Relaxed structures: Pmn21 Cu2ZnSiS4(010) on Pnnm InS(010)

2 cells of Cu2ZnSiS4(010) on 5 of InS(010), with [001] along [101]; the film is strained by +4.3% and −4.2% in the plane and +0.0% along its normal. The learned potential PET-MAD placed the film on the substrate, for up to three pairs of terminations. DFT then relaxed up to 6 Å on each side of the interface, with the rest of the substrate held and the rest of the film rigid, and the same atoms of each slab alone.

The interface (24 Cu, 50 In, 98 S, 12 Si and 12 Zn atoms), relaxed in r2SCAN+rVV10:
196
Lattice="3.9544 4.4877 0 -11.8632 8.9754 0 0 0 60.48" pbc="T T F"
S -1.993 1.839 7.816
S -5.947 6.327 7.816
S -1.993 6.327 7.816
S -9.901 10.815 7.816
S -5.947 10.815 7.816
In -0.019 0.785 8.8
In -3.974 5.273 8.8
In -0.019 5.273 8.8
In -7.928 9.761 8.8
In -3.974 9.761 8.8
In -3.953 3.924 11.227
In 0.001 3.924 11.227
In -7.908 8.412 11.227
In -3.953 8.412 11.227
In -7.908 12.9 11.227
S -1.977 2.329 11.563
S 1.977 2.329 11.563
S -5.932 6.816 11.563
S -1.977 6.816 11.563
S -5.932 11.304 11.563
S 0 0.085 13.659
S -3.954 4.572 13.659
S 0 4.572 13.659
S -7.909 9.06 13.659
S -3.954 9.06 13.659
In -1.977 1.684 14.02
In -5.932 6.171 14.02
In -1.977 6.171 14.02
In -9.886 10.659 14.02
In -5.932 10.659 14.02
In -1.977 2.804 16.57
In 1.977 2.804 16.57
In -5.932 7.292 16.57
In -1.977 7.292 16.57
In -5.932 11.779 16.57
S -3.954 4.403 16.931
S 0 4.403 16.931
S -7.909 8.891 16.931
S -3.954 8.891 16.931
S -7.909 13.378 16.931
S -1.977 2.159 19.009
S -5.932 6.647 19.009
S -1.977 6.647 19.009
S -9.886 11.135 19.009
S -5.932 11.135 19.009
In 0 0.56 19.37
In -3.954 5.048 19.37
In 0 5.048 19.37
In -7.909 9.535 19.37
In -3.954 9.535 19.37
In -3.954 3.928 21.92
In 0 3.928 21.92
In -7.909 8.415 21.92
In -3.954 8.415 21.92
In -7.909 12.903 21.92
S -1.977 2.328 22.281
S 1.977 2.328 22.281
S -5.932 6.816 22.281
S -1.977 6.816 22.281
S -5.932 11.304 22.281
S 0 0.085 24.359
S -3.954 4.572 24.359
S 0 4.572 24.359
S -7.909 9.06 24.359
S -3.954 9.06 24.359
In -1.977 1.684 24.72
In -5.932 6.171 24.72
In -1.977 6.171 24.72
In -9.886 10.659 24.72
In -5.932 10.659 24.72
In -1.977 2.804 27.27
In 1.977 2.804 27.27
In -5.932 7.292 27.27
In -1.977 7.292 27.27
In -5.932 11.779 27.27
S -3.954 4.403 27.631
S 0 4.403 27.631
S -7.909 8.891 27.631
S -3.954 8.891 27.631
S -7.909 13.378 27.631
S -1.95 2.225 29.693
S 2.001 2.291 29.74
S -5.917 6.531 29.683
S -2.006 6.689 29.748
S -5.961 10.991 29.738
In 0.058 0.651 30.043
In 0.04 5.069 29.995
In -3.887 4.968 30.148
In -3.827 9.361 30.103
In -8.052 9.552 30.149
In -8.858 7.771 32.291
In -5.273 8.415 32.278
In 0.067 4.317 32.575
In -3.764 3.603 32.724
In -0.104 0.392 32.868
S -6.755 6.583 32.878
S -1.528 2.489 33.08
S -6.481 10.448 33.166
S 2.128 3.193 33.358
S -1.322 6.245 33.436
Cu -7.1 9.965 35.281
S 0.365 1.337 35.437
S -8.717 8.328 35.377
S -2.895 3.916 35.531
Cu 1.824 3.105 35.581
Cu -1.19 5.459 35.566
S -5.497 5.986 35.593
Cu -4.134 7.609 36.184
Zn -1.689 2.102 36.472
Zn -7.523 6.656 36.547
Si -10.491 8.766 36.526
S -7.973 11.667 36.517
S 0.736 4.821 36.617
Si -4.612 4.444 36.713
S -2.023 7.277 36.667
S -5.216 9.476 36.687
S -10.117 9.35 38.546
S -1.088 2.703 38.664
Si 0.324 4.316 38.67
S -4.139 4.869 38.741
S -7.025 7.275 38.745
Si -5.615 8.884 38.715
Zn -8.535 11.055 38.653
Zn -2.608 6.607 38.776
Cu -0.17 0.894 39.708
Cu -3.054 3.126 39.724
S 2.143 3.806 39.737
Cu -6.112 5.437 39.717
Cu -9.041 7.704 39.712
S -0.58 5.913 39.784
S -3.802 8.374 39.788
S -6.553 10.471 39.8
S 0.371 1.467 41.883
Cu 1.81 3.212 41.944
S -2.779 3.819 41.893
Cu -1.141 5.388 41.939
S -5.561 5.955 41.883
Cu -4.121 7.7 41.944
S -8.71 8.306 41.893
Cu -7.072 9.876 41.939
Si -4.606 4.345 42.925
S -2.076 7.241 42.862
Si -10.538 8.832 42.925
S -8.007 11.729 42.862
Zn -1.625 2.102 43.032
Zn -7.556 6.59 43.032
S 0.758 4.874 43.093
S -5.174 9.362 43.093
S -4.186 4.878 44.948
S -10.118 9.366 44.948
Zn -2.611 6.592 45.012
Zn -8.543 11.08 45.012
Si 0.337 4.345 45.117
Si -5.594 8.832 45.117
S -1.09 2.755 45.181
S -7.021 7.243 45.181
Cu -0.154 0.905 46.104
Cu -3.136 3.214 46.097
S 2.165 3.821 46.148
Cu -6.085 5.392 46.104
Cu -9.068 7.702 46.097
S -3.766 8.308 46.148
S -0.616 5.954 46.16
S -6.548 10.442 46.16
S 0.369 1.492 48.248
S -5.562 5.98 48.248
Cu 1.83 3.225 48.337
S -2.768 3.835 48.259
Cu -1.108 5.387 48.336
Cu -4.101 7.713 48.337
S -8.7 8.322 48.259
Cu -7.039 9.875 48.336
S -2.063 7.244 49.237
S -7.994 11.732 49.237
Si -4.605 4.358 49.268
Si -10.537 8.846 49.268
Zn -1.616 2.118 49.418
Zn -7.548 6.606 49.418
S 0.774 4.877 49.493
S -5.157 9.364 49.493
S -4.144 4.924 51.277
S -10.076 9.412 51.277
Zn -2.563 6.705 51.45
Zn -8.495 11.193 51.45
S -1.047 2.744 51.597
Si 0.34 4.395 51.555
S -6.978 7.232 51.597
Si -5.591 8.883 51.555
Cu -0.318 0.646 51.92
Cu -3.205 3.019 51.915
Cu -6.25 5.134 51.92
Cu -9.136 7.507 51.915
S -0.643 5.958 52.621
S -6.575 10.446 52.621
S 2.077 3.788 52.665
S -3.854 8.276 52.665

The strained slab of Pmn21 Cu2ZnSiS4(010) alone (24 Cu, 48 S, 12 Si and 12 Zn atoms), relaxed in r2SCAN+rVV10:
96
Lattice="3.9544 4.4877 0 -11.8632 8.9754 0 0 0 30.72" pbc="T T F"
S -2.861 3.784 6.727
S -8.792 8.271 6.727
S 0.328 1.465 6.76
S -5.603 5.954 6.759
Cu 1.749 3.005 7.431
Cu -1.293 5.152 7.425
Cu -4.183 7.493 7.431
Cu -7.224 9.64 7.424
Si -4.604 4.4 7.825
S -2.036 7.223 7.786
Si -10.535 8.887 7.825
S -7.967 11.711 7.786
Zn -1.591 2.204 7.931
Zn -7.523 6.692 7.931
S 0.801 4.904 8.089
S -5.13 9.392 8.089
S -4.178 4.867 9.886
S -10.11 9.354 9.886
Zn -2.612 6.591 9.96
Zn -8.544 11.078 9.96
S -1.08 2.751 10.137
Si 0.335 4.352 10.11
S -7.011 7.239 10.137
Si -5.596 8.84 10.11
Cu -0.136 0.895 11.048
Cu -3.118 3.213 11.045
Cu -6.067 5.383 11.048
Cu -9.05 7.701 11.045
S 2.171 3.825 11.119
S -0.622 5.973 11.129
S -3.761 8.313 11.119
S -6.554 10.461 11.129
S 0.368 1.464 13.223
S -2.781 3.815 13.233
S -5.563 5.952 13.223
S -8.713 8.303 13.233
Cu 1.808 3.208 13.284
Cu -1.143 5.385 13.278
Cu -4.123 7.696 13.284
Cu -7.075 9.872 13.278
S -2.078 7.237 14.202
S -8.01 11.725 14.202
Si -4.608 4.341 14.265
Si -10.54 8.829 14.265
Zn -1.627 2.099 14.372
S 0.755 4.871 14.433
Zn -7.559 6.586 14.372
S -5.176 9.358 14.433
S -4.189 4.875 16.288
S -10.12 9.363 16.288
Zn -2.614 6.589 16.352
Zn -8.545 11.076 16.352
S -1.092 2.752 16.521
Si 0.335 4.341 16.457
S -7.024 7.24 16.521
Si -5.597 8.829 16.457
Cu -0.156 0.901 17.444
Cu -3.138 3.211 17.436
Cu -6.088 5.389 17.444
Cu -9.07 7.699 17.436
S 2.163 3.817 17.488
S -0.618 5.951 17.5
S -3.769 8.305 17.488
S -6.55 10.438 17.5
S 0.367 1.489 19.588
S -2.771 3.831 19.599
S -5.565 5.976 19.588
S -8.702 8.319 19.599
Cu 1.828 3.222 19.677
Cu -1.11 5.384 19.676
Cu -4.104 7.71 19.677
Cu -7.042 9.871 19.676
Si -4.608 4.355 20.608
S -2.065 7.241 20.577
Si -10.539 8.843 20.608
S -7.997 11.729 20.577
Zn -1.619 2.115 20.758
S 0.772 4.873 20.833
Zn -7.55 6.602 20.758
S -5.16 9.361 20.833
S -4.146 4.921 22.616
S -10.078 9.409 22.616
Zn -2.566 6.701 22.79
Zn -8.497 11.189 22.79
S -1.049 2.741 22.937
Si 0.338 4.392 22.895
S -6.981 7.229 22.937
Si -5.594 8.879 22.895
Cu -0.321 0.643 23.26
Cu -3.207 3.016 23.255
Cu -6.252 5.131 23.26
Cu -9.139 7.504 23.255
S 2.075 3.785 24.005
S -0.645 5.955 23.961
S -3.857 8.273 24.005
S -6.577 10.442 23.961
